Relaxed surfaces of MoTa2N3 (P-62m)

Miller indices refer to the conventional cell with roughly a = 5.0 Å, c = 2.9 Å. A slab's termination, or an adsorbate's site, needn't be the most stable one. Unless it was free, the lattice is the bulk crystal's, which may come from another functional.

A (10-10) slab (4 Mo, 12 N and 8 Ta atoms), relaxed in r2SCAN with the first 12 atoms held:
24
Lattice="2.8597 0 0 0 5.0583 0 0 0 30.9621" pbc="T T F"
Ta 0 2.529 11.831
N 1.43 4.199 11.859
Ta 0 0 13.291
N 1.43 1.669 13.262
Mo 0 2.529 14.751
N 1.43 4.249 14.751
Ta 0 0 16.211
N 1.43 1.669 16.24
N 1.43 4.199 17.642
Ta 0 2.529 17.671
Mo 0 0 19.132
N 1.43 1.719 19.132
Ta 0 0.103 7.545
N 1.43 1.573 7.629
Ta 0 2.538 8.888
N 1.43 4.178 8.855
Mo 0 0 10.387
N 1.43 1.711 10.392
Ta 0 2.536 20.585
N 1.43 4.229 20.58
N 1.43 1.649 21.992
Ta 0 5.051 22.121
Mo 0 2.634 23.323
N 1.43 4.088 23.382

A (11-21) slab (6 Mo, 18 N and 12 Ta atoms), relaxed in r2SCAN with the first 12 atoms held:
36
Lattice="5.8107 0 0 -0.7942 5.7561 0 0 0 24.7133" pbc="T T F"
N 2.86 3.281 11.239
N 5.018 1.356 11.277
N 0.658 5.156 11.277
Mo 1.407 1.615 11.58
Ta 5.016 3.534 11.58
Ta 2.815 5.452 11.58
N 4.267 4.896 13.134
N 2.86 1.015 13.171
N 0.614 2.971 13.171
Ta 5.016 1.311 13.474
Mo 2.815 3.23 13.474
Ta 0.613 5.149 13.474
N 0.093 0.107 7.603
N 3.697 2.007 7.561
N 1.483 3.936 7.561
Ta 2.188 0.244 7.809
Ta -0.057 2.201 7.809
Mo 3.58 4.108 7.882
N 1.445 1.658 9.348
N 5.086 3.521 9.395
N 2.793 5.52 9.395
Mo 0.014 0.016 9.664
Ta 3.608 1.925 9.651
Ta 1.414 3.838 9.651
N 0.655 0.751 15.013
N 4.251 2.628 15.073
N 2.022 4.57 15.073
Ta 2.814 1.011 15.38
Ta 0.617 2.926 15.38
Mo 4.224 4.847 15.374
N 2.05 2.352 16.831
N 4.175 0.38 16.912
N -0.195 4.188 16.912
Mo 0.578 0.663 17.167
Ta 4.229 2.624 17.244
Ta 2.022 4.548 17.244
